Relaxed crystal structures

HfSiO (P4/nmm), relaxed in r2SCAN:
{"group": "P4/nmm", "origin": 2, "cell": {"a": 3.637, "c": 6.643}, "sites": [["Hf", "2c", 0.25, 0.25, 0.3247], ["Si", "2a", 0.75, 0.25, 0], ["O", "2b", 0.75, 0.25, 0.5]]}

ThGeO (P4/nmm), relaxed in r2SCAN:
{"group": "P4/nmm", "origin": 2, "cell": {"a": 4.09, "c": 7.304}, "sites": [["Th", "2c", 0.25, 0.25, 0.3213], ["Ge", "2a", 0.75, 0.25, 0], ["O", "2b", 0.75, 0.25, 0.5]]}

ThGeO (Cmcm), relaxed in r2SCAN:
{"group": "Cmcm", "cell": {"a": 4.073, "b": 13.672, "c": 3.987}, "sites": [["Th", "4c", 0, 0.1528, 0.25], ["Ge", "4c", 0, 0.4483, 0.25], ["O", "4c", 0, 0.7446, 0.25]]}

HfSiO (Cmcm), relaxed in r2SCAN:
{"group": "Cmcm", "cell": {"a": 3.677, "b": 13.118, "c": 3.52}, "sites": [["Hf", "4c", 0, 0.1555, 0.25], ["Si", "4c", 0, 0.4447, 0.25], ["O", "4c", 0, 0.738, 0.25]]}

ThSiO (Cmcm), relaxed in r2SCAN:
{"group": "Cmcm", "cell": {"a": 4.024, "b": 13.58, "c": 3.965}, "sites": [["Th", "4c", 0, 0.1515, 0.25], ["Si", "4c", 0, 0.4552, 0.25], ["O", "4c", 0, 0.7443, 0.25]]}

BaCdO (P4/nmm), relaxed in r2SCAN:
{"group": "P4/nmm", "origin": 2, "cell": {"a": 3.948, "c": 8.48}, "sites": [["Ba", "2c", 0.25, 0.25, 0.6614], ["Cd", "2c", 0.25, 0.25, 0.0656], ["O", "2c", 0.25, 0.25, 0.3478]]}

NiThO (Cmcm), relaxed in PBEsol:
{"group": "Cmcm", "cell": {"a": 3.828, "b": 12.482, "c": 4.147}, "sites": [["Th", "4c", 0, 0.1447, 0.25], ["Ni", "4c", 0, 0.4706, 0.25], ["O", "4c", 0, 0.7571, 0.25]]}

GaThO (Cmcm), relaxed in PBEsol:
{"group": "Cmcm", "cell": {"a": 3.874, "b": 14.059, "c": 4.095}, "sites": [["Th", "4c", 0, 0.1578, 0.25], ["Ga", "4c", 0, 0.4533, 0.25], ["O", "4c", 0, 0.75, 0.25]]}

CeSiO (Cmcm), relaxed in r2SCAN:
{"group": "Cmcm", "cell": {"a": 3.999, "b": 13.803, "c": 3.91}, "sites": [["Ce", "4c", 0, 0.1605, 0.25], ["Si", "4c", 0, 0.4553, 0.25], ["O", "4c", 0, 0.7465, 0.25]]}

YSiO (R-3m), relaxed in PBEsol:
{"group": "R-3m", "cell": {"a": 3.757, "c": 24.644}, "sites": [["Y", "6c", 0, 0, 0.1094], ["Si", "6c", 0, 0, 0.3527], ["O", "6c", 0, 0, 0.201]]}

LuSiO (R-3m), relaxed in r2SCAN:
{"group": "R-3m", "cell": {"a": 3.717, "c": 24.383}, "sites": [["Lu", "6c", 0, 0, 0.2238], ["Si", "6c", 0, 0, 0.3536], ["O", "6c", 0, 0, 0.1313]]}

YSiO (Cmcm), relaxed in PBEsol:
{"group": "Cmcm", "cell": {"a": 3.903, "b": 13.57, "c": 3.85}, "sites": [["Y", "4c", 0, 0.1695, 0.25], ["Si", "4c", 0, 0.4545, 0.25], ["O", "4c", 0, 0.7479, 0.25]]}

GaThO (R-3m), relaxed in PBEsol:
{"group": "R-3m", "cell": {"a": 4.002, "c": 25.319}, "sites": [["Th", "6c", 0, 0, 0.2268], ["Ga", "6c", 0, 0, 0.3546], ["O", "6c", 0, 0, 0.1316]]}

KCoO (I4/mmm), relaxed in r2SCAN:
{"group": "I4/mmm", "cell": {"a": 9.22, "c": 5.55}, "sites": [["K", "8j", 0.1941, 0.5, 0], ["Co", "8h", 0.1289, 0.1289, 0], ["O", "8i", 0.2785, 0, 0]]}

ThGeO (I41/amd), relaxed in r2SCAN:
{"group": "I4_1/amd", "origin": 1, "cell": {"a": 4.027, "c": 27.338}, "sites": [["Th", "8e", 0, 0, 0.2013], ["Ge", "8e", 0, 0, 0.3496], ["O", "4a", 0, 0, 0], ["O", "4b", 0, 0, 0.5]]}

ThGeO (Pmmm), relaxed in r2SCAN:
{"group": "Pmmm", "cell": {"a": 4.019, "b": 13.915, "c": 3.989}, "sites": [["Th", "1a", 0, 0, 0], ["Th", "2n", 0, 0.3031, 0.5], ["Th", "1f", 0.5, 0.5, 0], ["Ge", "2p", 0.5, 0.0993, 0.5], ["Ge", "2o", 0.5, 0.2027, 0], ["O", "2m", 0, 0.4012, 0], ["O", "2p", 0.5, 0.4004, 0.5]]}
